Relaxed surfaces of Co2Rh (C2/m)

Miller indices refer to the conventional cell with roughly a = 9.1 Å, b = 2.7 Å, c = 6.1 Å, beta = 108.7°. A slab's termination, or an adsorbate's site, needn't be the most stable one. Unless it was free, the lattice is the bulk crystal's, which may come from another functional.

A (20-1) slab (12 Co and 6 Rh atoms, net moment 29.3 μB), relaxed in r2SCAN:
18
Lattice="2.7523 0 0 1.3761 6.3154 0 0 0 24.9959" pbc="T T F"
Co 1.376 0.702 7.282
Rh 2.752 2.88 7.277
Co 1.376 5.036 7.521
Co 2.752 1.199 9.157
Co 2.752 5.566 9.402
Rh 1.376 3.35 9.518
Rh 1.376 1.053 11.341
Co 1.376 5.168 11.367
Co 2.752 3.212 11.698
Co 2.752 5.629 13.298
Co 1.376 3.673 13.629
Rh 2.752 1.473 13.655
Rh 1.376 5.491 15.478
Co 2.752 3.275 15.594
Co 1.376 1.327 15.839
Co 1.376 3.805 17.475
Co 2.752 1.823 17.713
Rh 2.752 5.961 17.719

A (20-1) slab (12 Co and 6 Rh atoms, net moment 29.8 μB), relaxed in r2SCAN:
18
Lattice="2.7523 0 0 1.3761 6.3154 0 0 0 25.1856" pbc="T T F"
Co 2.752 1.219 7.288
Co 2.752 5.547 7.418
Rh 1.376 3.385 7.546
Co 1.376 5.173 9.347
Rh 1.376 1.044 9.376
Co 2.752 3.2 9.693
Co 2.752 5.605 11.301
Co 1.376 3.653 11.621
Rh 2.752 1.45 11.7
Rh 1.376 5.496 13.486
Co 2.752 3.293 13.564
Co 1.376 1.341 13.885
Co 1.376 3.747 15.493
Co 2.752 1.773 15.838
Rh 2.752 5.902 15.81
Rh 2.752 3.561 17.64
Co 1.376 1.399 17.768
Co 1.376 5.727 17.897

A (001) slab (8 Co and 4 Rh atoms, net moment 19.9 μB), relaxed in r2SCAN:
12
Lattice="2.7523 0 0 -1.3761 4.5751 0 0 0 24.5159" pbc="T T F"
Rh 1.376 2.273 7.271
Co 0 0.219 7.912
Co 0 3.239 9.158
Co 1.376 1.297 9.594
Co 1.376 4.327 10.834
Rh 0 2.276 11.582
Rh 1.376 0.339 12.933
Co 1.376 2.863 13.682
Co 0 1.319 14.922
Co 0 3.952 15.358
Co 1.376 2.397 16.604
Rh 0 0.342 17.245

A (201) slab (16 Co and 8 Rh atoms, net moment 39.7 μB), relaxed in r2SCAN:
24
Lattice="2.7523 0 0 -1.3761 8.703 0 0 0 25.5155" pbc="T T F"
Co 0 7.806 7.257
Co 0 1.037 7.465
Rh 1.376 3.144 8.06
Rh 0 5.446 8.313
Co 1.376 7.472 9.144
Co 1.376 0.794 9.357
Co 0 2.602 10.147
Co 1.376 4.615 10.26
Rh 0 6.637 11.145
Rh 0 0.277 11.453
Co 1.376 2.355 12.135
Co 0 4.308 12.246
Co 1.376 5.997 13.27
Co 0 7.95 13.381
Rh 0 1.325 14.063
Rh 1.376 3.668 14.37
Co 0 5.69 15.256
Co 1.376 7.703 15.368
Co 1.376 0.809 16.158
Co 0 2.833 16.372
Rh 1.376 4.859 17.203
Rh 0 7.162 17.455
Co 0 0.565 18.051
Co 1.376 2.5 18.258

A (11-2) slab (24 Co and 12 Rh atoms, net moment 59.6 μB), relaxed in r2SCAN:
36
Lattice="4.7776 0 0 1.3156 7.4295 0 0 0 24.8294" pbc="T T F"
Co 3.047 0.373 7.223
Rh 3.865 5.272 7.278
Co 1.575 6.433 7.285
Co 3.676 2.721 7.39
Co 0.855 1.323 7.479
Rh 1.397 3.828 7.473
Co 2.302 2.095 9.217
Rh 3.093 6.981 9.23
Co 4.206 0.615 9.273
Co 2.973 4.411 9.422
Co 4.85 2.932 9.489
Rh 5.39 5.477 9.458
Co 1.517 3.752 11.243
Rh 0.992 1.213 11.269
Co 3.426 2.279 11.34
Co 4.073 4.605 11.543
Co 2.158 6.071 11.459
Rh 4.592 7.142 11.523
Rh 4.984 2.876 13.307
Co 5.503 5.414 13.287
Co 2.64 3.948 13.37
Co 0.056 0.31 13.489
Rh 2.491 1.376 13.56
Co 3.282 6.266 13.586
Co 4.726 7.087 15.34
Rh 4.186 4.542 15.372
Co 1.826 5.608 15.407
Co 1.181 0.494 15.612
Co 4.055 1.974 15.556
Rh 1.705 3.037 15.599
Co 2.628 1.266 17.35
Rh 3.401 6.191 17.356
Co 5.9 7.298 17.439
Co 3.223 3.586 17.544
Co 0.435 2.216 17.606
Rh 0.933 4.747 17.552

A (101) slab (20 Co and 10 Rh atoms, net moment 49.7 μB), relaxed in r2SCAN:
30
Lattice="2.7523 0 0 0 12.5087 0 0 0 23.2114" pbc="T T F"
Co 0 1.392 7.225
Co 0 5.316 7.295
Rh 0 9.824 7.389
Co 1.376 11.972 7.531
Rh 1.376 7.477 7.56
Co 1.376 3.358 7.668
Co 1.376 5.42 9.209
Rh 1.376 1.321 9.353
Co 1.376 9.273 9.4
Co 0 3.48 9.626
Rh 0 11.463 9.629
Co 0 7.339 9.738
Rh 0 5.382 11.438
Co 0 9.508 11.395
Co 0 0.902 11.505
Co 1.376 7.543 11.707
Rh 1.376 3.064 11.774
Co 1.376 11.446 11.816
Co 1.376 1.106 13.474
Co 1.376 4.965 13.585
Rh 1.376 9.491 13.582
Co 0 11.681 13.811
Rh 0 7.124 13.859
Co 0 3.026 14.002
Co 0 5.087 15.544
Rh 0 0.968 15.652
Co 0 8.982 15.681
Rh 1.376 11.13 15.822
Co 1.376 3.13 15.917
Co 1.376 7.053 15.986
